Relaxed structures: Pnma Cr3C2(001) on R-3m B6O(10-11)

3 cells of Cr3C2(001) on 2 of B6O(10-11), with [100] along [1-210]; the film is strained by +4.5% and −1.1% in the plane and −1.2% along its normal. The learned potential PET-MAD placed the film on the substrate, for up to three pairs of terminations. DFT then relaxed up to 6 Å on each side of the interface, with the rest of the substrate held and the rest of the film rigid, and the same atoms of each slab alone.

The interface (96 B, 24 C, 36 Cr and 16 O atoms), relaxed in r2SCAN+rVV10:
172
Lattice="-2.8132 4.5773 0 -7.4477 -4.5773 0 0 0 40.96" pbc="T T F"
O -9.608 0.4 6.761
O -4.478 0.4 6.761
B -7.518 -1.468 7.073
B -2.387 -1.468 7.073
B -6.569 2.268 7.066
B -1.438 2.268 7.066
B -7.421 -3.157 7.479
B -8.981 -0.62 7.479
B -3.85 -0.62 7.479
B -5.104 1.421 7.479
B -6.461 -1.87 8.365
B -4.801 -1.899 8.377
B -7.401 -0.343 8.365
B -2.271 -0.343 8.365
B -6.676 1.151 8.376
B -1.545 1.151 8.376
B -4.144 2.707 8.365
B -2.483 2.679 8.377
B -7.471 -3.1 9.25
B -8.954 -0.689 9.251
B -3.823 -0.689 9.251
B -5.154 1.477 9.25
B -3.848 -2.364 9.806
B -7.457 -1.43 9.77
B -2.327 -1.43 9.77
B -1.53 2.213 9.806
O -9.581 0.417 10.018
O -4.45 0.417 10.018
O -6.816 -1.036 11.059
O -1.685 -1.036 11.059
B -6.129 -3.767 11.295
B -4.589 -2.821 11.253
B -3.811 0.811 11.295
B -2.272 1.757 11.253
B -6.107 -2.096 11.827
B -7.442 0.076 11.827
B -2.311 0.076 11.827
B -3.789 2.481 11.827
B -7.1 -3.319 12.713
B -4.589 -1.776 12.694
B -8.981 -0.258 12.713
B -3.85 -0.258 12.713
B -6.47 1.285 12.694
B -4.782 1.258 12.713
B -1.34 1.285 12.694
B -2.272 2.801 12.694
B -6.129 -2.11 13.581
B -7.463 0.062 13.581
B -2.333 0.062 13.581
B -3.811 2.468 13.581
B -4.628 -2.845 14.113
B -2.311 1.733 14.113
B -6.168 -3.791 14.155
B -3.85 0.787 14.155
O -6.754 -0.998 14.349
O -1.624 -0.998 14.349
O -4.003 -2.46 15.409
O -1.685 2.117 15.409
B -6.906 -4.245 15.603
B -6.129 -0.613 15.645
B -0.998 -0.613 15.645
B -4.589 0.333 15.603
B -4.628 -1.348 16.177
B -6.107 1.057 16.177
B -0.976 1.057 16.177
B -2.311 3.229 16.177
B -6.906 -3.2 17.044
B -8.788 -0.139 17.044
B -3.657 -0.139 17.044
B -4.589 1.377 17.044
B -6.168 -1.682 17.064
B -7.1 -0.166 17.064
B -1.969 -0.166 17.064
B -3.85 2.895 17.064
B -4.65 -1.362 17.931
B -6.129 1.044 17.931
B -0.998 1.044 17.931
B -2.333 3.215 17.931
B -6.945 -4.269 18.463
B -6.168 -0.638 18.505
B -1.037 -0.638 18.505
B -4.628 0.309 18.463
O -3.941 -2.422 18.699
O -1.624 2.155 18.699
O -9.123 0.684 19.757
O -4 0.702 19.751
B -8.445 -2.035 19.991
B -3.316 -2.035 19.988
B -6.91 -1.088 19.955
B -1.775 -1.09 19.952
B -6.942 -2.78 20.503
B -8.424 -0.374 20.547
B -3.294 -0.364 20.502
B -4.632 1.807 20.522
B -5.971 -1.574 21.376
B -4.289 -1.582 21.395
B -6.907 -0.05 21.423
B -1.782 -0.041 21.388
B -6.178 1.476 21.418
B -1.03 1.463 21.383
B -3.658 3.023 21.409
B -1.968 2.982 21.431
B -6.936 -2.815 22.238
B -3.321 -0.346 22.246
B -8.441 -0.37 22.337
B -4.648 1.81 22.263
B -8.48 -2.149 22.849
B -3.357 -2.022 22.841
B -1.806 -1.069 22.845
B -6.832 -1.136 22.851
O -6.304 -3.848 23.04
O -3.98 0.725 23.01
Cr -5.521 0.128 24.533
Cr -2.768 1.819 24.537
Cr -5.398 -2.421 24.648
Cr -0.548 0.553 24.643
Cr -7.825 -1.379 24.736
Cr -2.869 -1.092 24.793
C -7.253 0.464 25.17
C -4.676 1.84 25.23
C -2.28 3.516 25.171
C -7.023 -2.687 25.963
C -4.553 -1.149 25.959
C -2.061 0.383 25.963
Cr -8.816 0.231 26.331
Cr -6.31 1.75 26.351
Cr -3.855 3.259 26.351
Cr -3.951 0.662 26.626
Cr -6.444 -0.803 26.689
Cr -1.516 2.226 26.69
C -7.631 1.082 27.877
C -5.163 2.635 27.893
C -2.663 4.136 27.877
Cr -6.876 -2.925 28.068
Cr -4.396 -1.409 28.081
Cr -1.901 0.124 28.081
Cr -8.273 -0.652 28.616
Cr -5.773 0.874 28.617
Cr -3.316 2.384 28.617
C -6.212 -1.228 28.901
C -3.735 0.312 28.876
C -1.242 1.827 28.901
Cr -5.081 -3.063 30.02
Cr -2.598 -1.538 30.02
Cr -0.116 -0.012 30.02
Cr -7.392 -2.085 30.397
Cr -4.91 -0.559 30.397
Cr -2.427 0.967 30.397
C -8.449 -0.366 30.634
C -5.966 1.16 30.634
C -3.484 2.686 30.634
C -5.871 -1.776 31.726
C -3.388 -0.25 31.726
C -0.906 1.276 31.726
Cr -6.919 -0.074 31.964
Cr -4.437 1.452 31.964
Cr -1.954 2.978 31.964
Cr -6.399 -3.699 32.193
Cr -3.917 -2.173 32.193
Cr -1.434 -0.647 32.193
C -8.025 -1.056 33.512
C -5.542 0.47 33.512
C -3.059 1.995 33.512
Cr -5.989 -1.585 33.719
Cr -3.506 -0.059 33.719
Cr -1.024 1.467 33.719
Cr -7.462 0.81 34.097
Cr -4.98 2.336 34.097
Cr -2.497 3.862 34.097
C -6.594 -3.384 34.247
C -4.112 -1.858 34.247
C -1.629 -0.333 34.247

The strained slab of Pnma Cr3C2(001) alone (24 C and 36 Cr atoms), relaxed in r2SCAN+rVV10:
60
Lattice="-2.8132 4.5773 0 -7.4477 -4.5773 0 0 0 23.04" pbc="T T F"
Cr -7.822 -1.376 6.712
Cr -5.34 0.15 6.713
Cr -2.857 1.676 6.713
Cr -5.512 -2.351 6.92
Cr -3.03 -0.826 6.92
Cr -0.547 0.701 6.92
C -7.251 0.477 7.127
C -4.768 2.003 7.127
C -2.286 3.529 7.127
C -7.055 -2.624 8.121
C -4.572 -1.098 8.121
C -2.09 0.428 8.121
Cr -8.829 0.263 8.376
Cr -6.346 1.789 8.376
Cr -3.864 3.314 8.376
Cr -6.51 -0.729 8.751
Cr -4.027 0.797 8.751
Cr -1.544 2.323 8.751
C -7.643 1.115 9.906
C -5.16 2.641 9.906
C -2.678 4.167 9.906
Cr -6.895 -2.885 10.166
Cr -4.412 -1.359 10.166
Cr -1.93 0.167 10.166
Cr -8.299 -0.6 10.7
Cr -5.816 0.926 10.7
Cr -3.334 2.452 10.7
C -6.238 -1.171 10.962
C -3.755 0.355 10.962
C -1.273 1.881 10.962
Cr -5.102 -3.019 12.099
Cr -2.619 -1.493 12.099
Cr -0.137 0.032 12.099
Cr -7.413 -2.04 12.475
Cr -4.931 -0.515 12.475
Cr -2.448 1.011 12.475
C -8.47 -0.322 12.713
C -5.988 1.204 12.713
C -3.505 2.73 12.713
C -5.892 -1.732 13.804
C -3.41 -0.206 13.804
C -0.927 1.32 13.804
Cr -6.941 -0.029 14.043
Cr -4.458 1.496 14.043
Cr -1.975 3.022 14.043
Cr -6.421 -3.654 14.272
Cr -3.938 -2.128 14.272
Cr -1.456 -0.603 14.272
C -8.046 -1.012 15.591
C -5.563 0.514 15.591
C -3.081 2.04 15.591
Cr -6.01 -1.54 15.798
Cr -3.528 -0.015 15.798
Cr -1.045 1.511 15.798
Cr -7.484 0.855 16.176
Cr -5.001 2.38 16.176
Cr -2.518 3.906 16.176
C -6.616 -3.34 16.326
C -4.133 -1.814 16.326
C -1.651 -0.288 16.326

The interface (96 B, 24 C, 36 Cr and 16 O atoms), relaxed in r2SCAN+rVV10:
172
Lattice="-2.8132 4.5773 0 -7.4477 -4.5773 0 0 0 40.96" pbc="T T F"
O -9.608 0.4 6.787
O -4.478 0.4 6.787
B -7.518 -1.468 7.099
B -2.387 -1.468 7.099
B -6.569 2.268 7.092
B -1.438 2.268 7.092
B -7.421 -3.157 7.506
B -8.981 -0.62 7.505
B -3.85 -0.62 7.505
B -5.104 1.421 7.506
B -6.461 -1.87 8.391
B -4.801 -1.899 8.402
B -7.401 -0.343 8.391
B -2.271 -0.343 8.391
B -6.676 1.151 8.402
B -1.545 1.151 8.402
B -4.144 2.707 8.391
B -2.483 2.679 8.402
B -7.471 -3.1 9.276
B -8.954 -0.689 9.277
B -3.823 -0.689 9.277
B -5.154 1.477 9.276
B -3.848 -2.364 9.832
B -7.457 -1.43 9.796
B -2.327 -1.43 9.796
B -1.53 2.213 9.832
O -9.581 0.417 10.043
O -4.45 0.417 10.043
O -6.816 -1.036 11.085
O -1.685 -1.036 11.085
B -6.129 -3.767 11.321
B -4.589 -2.821 11.279
B -3.811 0.811 11.321
B -2.272 1.757 11.279
B -6.107 -2.096 11.853
B -7.442 0.076 11.853
B -2.311 0.076 11.853
B -3.789 2.481 11.853
B -7.1 -3.319 12.74
B -4.589 -1.776 12.72
B -8.981 -0.258 12.74
B -3.85 -0.258 12.74
B -6.47 1.285 12.72
B -4.782 1.258 12.74
B -1.34 1.285 12.72
B -2.272 2.801 12.72
B -6.129 -2.11 13.607
B -7.463 0.062 13.607
B -2.333 0.062 13.607
B -3.811 2.468 13.607
B -4.628 -2.845 14.139
B -2.311 1.733 14.139
B -6.168 -3.791 14.181
B -3.85 0.787 14.181
O -6.754 -0.998 14.375
O -1.624 -0.998 14.375
O -4.003 -2.46 15.435
O -1.685 2.117 15.435
B -6.906 -4.245 15.629
B -4.589 0.333 15.629
B -6.129 -0.613 15.671
B -0.998 -0.613 15.671
B -4.628 -1.348 16.203
B -6.107 1.057 16.203
B -0.976 1.057 16.203
B -2.311 3.229 16.203
B -6.906 -3.2 17.07
B -6.168 -1.682 17.09
B -7.1 -0.166 17.09
B -1.969 -0.166 17.09
B -8.788 -0.139 17.07
B -3.657 -0.139 17.07
B -4.589 1.377 17.07
B -3.85 2.895 17.09
B -4.65 -1.362 17.957
B -6.129 1.044 17.957
B -0.998 1.044 17.957
B -2.333 3.215 17.957
B -6.945 -4.269 18.489
B -6.168 -0.638 18.531
B -1.037 -0.638 18.531
B -4.628 0.309 18.489
O -3.941 -2.422 18.725
O -1.624 2.155 18.725
O -6.326 -3.865 19.774
O -3.987 0.665 19.791
B -8.454 -2.027 20.012
B -6.91 -1.077 19.974
B -6.126 2.529 20.025
B -4.586 3.481 19.988
B -6.961 -2.75 20.533
B -8.433 -0.35 20.537
B -4.617 1.783 20.526
B -3.283 -0.395 20.593
B -5.981 -1.539 21.43
B -6.913 -0.042 21.42
B -6.162 1.447 21.407
B -1.06 1.488 21.439
B -3.641 2.998 21.396
B -1.972 2.996 21.426
B -4.282 -1.624 21.479
B -1.754 -0.065 21.468
B -4.594 1.721 22.234
B -6.991 -2.727 22.257
B -8.464 -0.327 22.277
B -3.298 -0.391 22.394
B -8.475 -2.003 22.86
B -6.96 -1.073 22.862
B -6.099 2.384 22.891
B -4.503 3.365 22.892
O -6.334 -3.79 22.969
O -3.968 0.705 23.02
C -6.163 1.461 24.423
C -3.657 3.005 24.418
Cr -5.368 -2.729 24.693
Cr -0.278 0.403 24.691
Cr -2.816 -1.184 24.795
C -8.602 -0.109 24.945
Cr -6.705 -0.37 25.005
Cr -4.241 1.147 25.011
Cr -1.779 2.66 25.005
C -7.205 -2.382 25.407
C -4.726 -0.934 25.421
C -2.169 0.638 25.421
Cr -6.332 1.789 26.544
Cr -3.875 3.3 26.54
Cr -8.799 0.217 26.742
Cr -5.846 -1.834 26.888
Cr -3.36 -0.29 26.903
Cr -0.86 1.23 26.888
C -4.414 1.426 27.124
C -6.876 -0.099 27.175
C -1.943 2.934 27.173
C -6.777 -3.078 28.234
C -4.292 -1.552 28.208
C -1.814 -0.027 28.208
Cr -5.344 0.178 28.426
Cr -2.882 1.693 28.425
Cr -7.834 -1.359 28.458
Cr -7.638 1.15 28.815
Cr -5.176 2.665 28.791
Cr -2.713 4.177 28.813
C -6.519 -0.713 29.977
C -4.036 0.813 29.977
C -1.554 2.339 29.977
Cr -6.947 -2.804 30.218
Cr -4.464 -1.278 30.218
Cr -1.981 0.247 30.218
Cr -8.364 -0.495 30.742
Cr -5.882 1.031 30.742
Cr -3.399 2.557 30.742
C -5.113 -3.001 30.994
C -2.631 -1.475 30.994
C -0.148 0.051 30.994
Cr -6.25 -1.152 32.158
Cr -3.768 0.374 32.158
Cr -1.285 1.899 32.158
Cr -6.422 -3.656 32.569
Cr -3.939 -2.13 32.569
Cr -1.456 -0.604 32.569
C -8.198 -0.769 32.782
C -5.716 0.757 32.782
C -3.233 2.283 32.782
C -5.514 -2.353 33.781
C -3.031 -0.827 33.781
C -0.548 0.699 33.781
Cr -7.249 0.466 34.012
Cr -4.766 1.992 34.012
Cr -2.284 3.518 34.012
Cr -7.427 -2.026 34.197
Cr -4.944 -0.5 34.197
Cr -2.462 1.026 34.197

The strained slab of Pnma Cr3C2(001) alone (24 C and 36 Cr atoms), relaxed in r2SCAN+rVV10:
60
Lattice="-2.8132 4.5773 0 -7.4477 -4.5773 0 0 0 23.04" pbc="T T F"
C -8.747 0.133 6.778
C -6.264 1.659 6.778
C -3.782 3.185 6.778
Cr -5.389 -2.548 6.904
Cr -2.906 -1.022 6.904
Cr -0.423 0.504 6.904
Cr -6.859 -0.155 7.251
Cr -4.377 1.371 7.251
Cr -1.894 2.896 7.251
C -7.326 -2.178 7.445
C -4.843 -0.652 7.445
C -2.361 0.873 7.445
Cr -8.894 0.373 8.808
Cr -6.411 1.899 8.808
Cr -3.929 3.425 8.808
Cr -5.905 -1.707 9.002
Cr -3.423 -0.181 9.002
Cr -0.94 1.345 9.002
C -6.96 0.009 9.268
C -4.478 1.535 9.268
C -1.995 3.061 9.268
C -6.855 -2.944 10.333
C -4.373 -1.418 10.333
C -1.89 0.107 10.333
Cr -7.912 -1.224 10.562
Cr -5.43 0.302 10.562
Cr -2.947 1.828 10.562
Cr -7.733 1.267 10.953
Cr -5.251 2.793 10.953
Cr -2.768 4.319 10.953
C -6.599 -0.576 12.101
C -4.116 0.95 12.101
C -1.634 2.476 12.101
Cr -7.027 -2.667 12.342
Cr -4.544 -1.142 12.342
Cr -2.062 0.384 12.342
Cr -8.445 -0.358 12.867
Cr -5.962 1.168 12.867
Cr -3.48 2.693 12.867
C -5.194 -2.864 13.119
C -2.711 -1.338 13.119
C -0.228 0.188 13.119
Cr -6.331 -1.015 14.282
Cr -3.848 0.511 14.282
Cr -1.366 2.036 14.282
Cr -6.502 -3.519 14.694
Cr -4.019 -1.993 14.694
Cr -1.537 -0.467 14.694
C -8.279 -0.632 14.907
C -5.796 0.894 14.907
C -3.314 2.42 14.907
C -5.594 -2.216 15.906
C -3.111 -0.69 15.906
C -0.629 0.836 15.906
Cr -7.329 0.603 16.136
Cr -4.847 2.129 16.136
Cr -2.364 3.655 16.136
Cr -7.507 -1.889 16.322
Cr -5.024 -0.363 16.322
Cr -2.542 1.163 16.322
